Relaxed surfaces of Sr2Mg13Zn4 (C2/m)

Miller indices refer to the conventional cell with roughly a = 11.5 Å, b = 10.1 Å, c = 7.7 Å, beta = 99.6°. A slab's termination, or an adsorbate's site, needn't be the most stable one. Unless it was free, the lattice is the bulk crystal's, which may come from another functional.

A (311) slab (52 Mg, 8 Sr and 16 Zn atoms), relaxed in r2SCAN+rVV10 with the first 31 atoms held:
76
Lattice="11.4408 0 0 -1.5536 12.414 0 0 0 27.1395" pbc="T T F"
Mg 2.386 5.138 11.289
Mg -0.018 7.013 11.333
Sr 7.193 11.23 11.373
Mg 4.467 2.648 11.639
Mg 1.521 2.305 11.875
Zn 7.241 2.305 11.875
Mg 10.016 1.963 12.111
Sr 5.736 5.795 12.377
Mg 1.506 10.011 12.417
Mg -0.898 11.887 12.46
Mg 4.399 9.101 12.722
Mg 4.148 12.295 12.704
Zn 10.202 9.135 12.939
Mg -0.142 4.488 13.024
Zn 9.367 6.49 13.388
Zn 8.533 3.846 13.836
Mg 7.436 8.493 13.752
Mg 3.146 0.686 14.071
Mg 2.895 3.88 14.053
Mg 8.192 1.094 14.315
Mg 5.788 2.969 14.359
Sr 1.558 7.186 14.398
Mg 8.719 11.018 14.665
Zn 0.053 10.676 14.901
Mg 5.773 10.676 14.901
Mg 2.828 10.333 15.137
Sr 0.101 1.751 15.403
Mg 7.312 5.968 15.443
Mg 4.909 7.843 15.486
Mg 10.205 5.058 15.748
Mg 9.954 8.252 15.73
Mg 8.978 3.948 7.904
Mg 2.614 11.78 8.037
Mg 7.947 8.996 8.125
Mg 3.126 8.753 8.155
Sr 2.951 2.782 8.326
Mg 5.542 11.122 8.364
Mg 10.138 6.631 8.54
Zn 8.335 11.573 8.492
Mg 7.138 6.212 8.701
Mg 4.167 5.96 9.03
Zn 1.465 6.537 8.975
Mg 8.501 1.459 9.329
Sr -0.166 9.872 9.29
Mg 6.28 3.493 9.39
Mg 0.18 0.881 9.563
Mg 0.001 4.059 9.74
Zn 5.789 0.762 9.951
Mg 5.549 8.471 10.022
Zn 3.582 10.505 10.436
Mg 3.154 0.113 10.742
Zn 2.753 7.89 10.891
Mg 8.789 4.711 11.048
Mg 8.521 7.886 10.979
Zn 4.544 5.08 15.902
Mg 5.646 0.464 16.002
Zn 3.705 2.484 16.336
Mg 1.748 4.494 16.748
Zn 1.503 12.191 16.828
Mg 6.928 12.315 17.044
Mg 7.336 8.954 17.089
Mg 1.115 9.402 17.389
Mg -1.092 11.416 17.427
Sr 7.365 3.157 17.497
Zn 5.849 6.428 17.797
Mg 3.154 7.017 17.76
Mg 0.161 6.666 18.087
Mg 8.624 6.319 18.231
Mg 1.739 1.796 18.414
Zn 10.406 1.091 18.461
Mg 10.737 3.774 18.514
Sr 4.476 10.234 18.5
Mg 4.124 4.211 18.635
Mg 4.661 1.181 18.722
Zn 8.126 11.011 18.938
Mg 9.884 8.936 18.998

A (421) slab (65 Mg, 10 Sr and 20 Zn atoms), relaxed in r2SCAN+rVV10:
95
Lattice="11.4408 0 0 4.0811 16.7333 0 0 0 26.629" pbc="T T F"
Sr 12.784 14.229 7.727
Mg 5.245 7.188 8.115
Mg 1.514 0.771 8.65
Mg 4.473 1.113 8.557
Mg 8.921 3.369 8.59
Mg 2.349 3.705 8.592
Mg 9.941 12.067 8.579
Mg 7.079 13.25 8.571
Mg 9.965 0.509 8.915
Mg 8.325 6.413 8.908
Zn 7.242 0.993 8.968
Zn 4.381 11.959 9.035
Mg 4.555 14.772 8.99
Zn 3.812 9.411 9.067
Mg 11.404 5.758 9.193
Zn 2.802 6.282 9.197
Mg 9.795 15.137 9.314
Mg 13.06 11.077 9.368
Sr 7.074 9.784 9.801
Sr 5.678 4.184 9.898
Mg 11.367 2.788 10.334
Mg 12.885 8.337 10.578
Mg 7.192 15.65 10.719
Mg 4.439 7.475 10.968
Mg 10.48 10.173 11.04
Mg 11.379 13.04 11.022
Mg 14.275 13.405 10.956
Mg 12.288 15.938 10.978
Zn 8.606 1.991 11.127
Zn 9.414 4.755 11.072
Zn 10.103 7.393 11.127
Mg 2.864 2.024 11.171
Mg 8.409 12.722 11.229
Zn 5.641 13.207 11.166
Mg 5.769 1.073 11.377
Mg 4.169 10.627 11.584
Mg 7.427 6.641 11.77
Sr 1.576 5.241 12.174
Sr 4.131 16.453 12.22
Mg 9.731 15.015 12.613
Mg 7.334 3.848 12.941
Mg 12.975 11.065 12.901
Mg 10.277 2.959 13.138
Mg 8.725 8.957 13.133
Zn 3.733 0.218 13.314
Zn 4.566 2.87 13.298
Mg 4.91 5.662 13.349
Mg 5.773 8.585 13.314
Zn 11.494 8.585 13.314
Mg 6.637 11.507 13.28
Zn 6.98 14.299 13.331
Mg 2.822 8.212 13.496
Mg 12.71 14.21 13.491
Mg 10.013 6.104 13.728
Mg 4.212 13.321 13.688
Mg 1.815 2.154 14.016
Sr 7.416 0.717 14.409
Sr 9.97 11.928 14.455
Mg 4.12 10.528 14.859
Mg 7.378 6.542 15.045
Mg 5.778 16.096 15.252
Mg 3.138 4.447 15.4
Zn 5.906 3.963 15.463
Zn 12.884 9.777 15.502
Mg 8.683 15.145 15.458
Zn 14.382 15.178 15.502
Mg 11.609 4.13 15.607
Mg 12.507 6.997 15.589
Zn 13.573 12.414 15.557
Mg 10.699 1.231 15.651
Mg 8.712 3.765 15.673
Mg 7.108 9.694 15.661
Mg 4.355 1.519 15.91
Mg 10.102 8.832 16.051
Mg 11.621 14.381 16.295
Sr 5.869 12.985 16.731
Sr 4.473 7.385 16.828
Mg 1.751 2.032 17.315
Mg 9.927 6.092 17.261
Zn 8.744 10.887 17.432
Mg 11.584 11.412 17.436
Mg 6.992 2.397 17.639
Zn 7.165 5.211 17.594
Zn 7.734 7.758 17.562
Mg 3.222 10.756 17.721
Zn 4.305 16.176 17.661
Mg 13.022 16.661 17.714
Mg 1.606 5.102 18.05
Mg 9.198 13.464 18.037
Mg 14.066 13.8 18.039
Mg 10.032 16.398 17.979
Mg 4.467 3.919 18.058
Mg 7.074 16.056 18.072
Mg 6.301 9.981 18.514
Sr 10.203 2.94 18.902

A (210) slab (65 Mg, 10 Sr and 20 Zn atoms), relaxed in r2SCAN+rVV10 with the first 45 atoms held:
95
Lattice="7.6952 0 0 1.8739 22.747 0 0 0 29.7324" pbc="T T F"
Mg 2.782 11.36 12.082
Mg 4.86 1.007 12.157
Mg 3.719 22.507 12.212
Mg 3.848 8.555 12.411
Mg 5.851 17.35 12.61
Mg 4.914 5.75 12.74
Mg 2.835 16.104 12.665
Mg 5.797 10.684 13.13
Sr 2.303 3.349 13.247
Zn 6.29 3.349 13.248
Mg 8.632 18.397 13.291
Mg 0.907 9.153 13.452
Zn 7.227 0.73 13.639
Zn 8.164 12.103 13.639
Mg 7.725 15.054 13.826
Mg 7.695 5.81 13.987
Zn 2.342 20.857 14.029
Sr 6.329 20.858 14.03
Mg 2.835 13.522 14.147
Mg 3.719 18.456 14.537
Mg 5.797 8.103 14.612
Mg 2.782 6.856 14.667
Mg 4.785 15.651 14.866
Mg 1.898 0.453 15.12
Mg 4.914 1.699 15.065
Mg 5.851 12.846 15.195
Mg 6.734 17.78 15.586
Mg 7.695 2.745 15.746
Sr 3.24 10.444 15.702
Zn 7.227 10.445 15.703
Mg 1.844 16.248 15.907
Zn 8.164 7.826 16.094
Zn 9.101 19.199 16.094
Mg 8.662 22.15 16.281
Mg 8.632 12.906 16.442
Zn 1.405 5.206 16.484
Sr 5.392 5.207 16.485
Mg 3.772 20.618 16.602
Mg 2.782 2.805 16.992
Mg 3.719 13.952 17.122
Mg 6.734 15.198 17.067
Mg 3.848 0 17.321
Mg 5.851 8.795 17.52
Mg 2.835 7.548 17.575
Mg 6.788 19.942 17.651
Mg 4.038 3.223 7.709
Mg 0.937 1.995 7.766
Mg 6.828 4.265 8.427
Mg 5.842 0.919 8.886
Sr 4.521 6.81 9.043
Zn 7.067 9.016 9.159
Mg 2.75 22.114 9.218
Zn 8.057 6.693 9.325
Mg 1.887 4.314 9.592
Mg 2.957 1.414 9.888
Mg 1.906 9.034 10.116
Mg 4.903 10.287 10.121
Mg 5.889 21.281 10.212
Mg 4.864 3.63 10.666
Sr 3.239 18.903 10.736
Mg 7.745 11.283 10.8
Mg 7.666 2.057 10.984
Zn 7.231 18.997 11.005
Zn 7.269 4.944 11.261
Zn 8.121 16.409 11.352
Sr 5.437 13.907 11.497
Mg 8.645 21.434 11.525
Mg 6.748 7.842 11.59
Mg 1.947 6.438 11.675
Zn 1.314 13.86 11.695
Mg 5.756 2.124 18.025
Zn 8.246 17.436 18.04
Mg 0.889 9.852 18.071
Sr 4.146 17.397 18.237
Mg 0.931 0.617 18.296
Zn 0.416 3.664 18.437
Zn 1.444 14.925 18.382
Mg 7.752 6.553 18.786
Mg 1.822 19.947 18.84
Zn 2.222 12.451 18.886
Mg 2.817 4.976 19.061
Sr 6.438 12.492 19.121
Mg 3.754 10.117 19.451
Mg 4.611 21.046 19.575
Mg 7.787 22.299 19.616
Mg 4.758 7.206 19.839
Mg 5.782 4.332 20.091
Zn 7.286 1.968 20.333
Zn 1.346 10.801 20.546
Mg 6.764 9.298 20.558
Sr 3.228 1.821 20.659
Mg 1.877 7.956 20.85
Mg 0.847 4.31 21.288
Mg 6.781 6.612 21.939
Mg 3.589 5.447 21.984
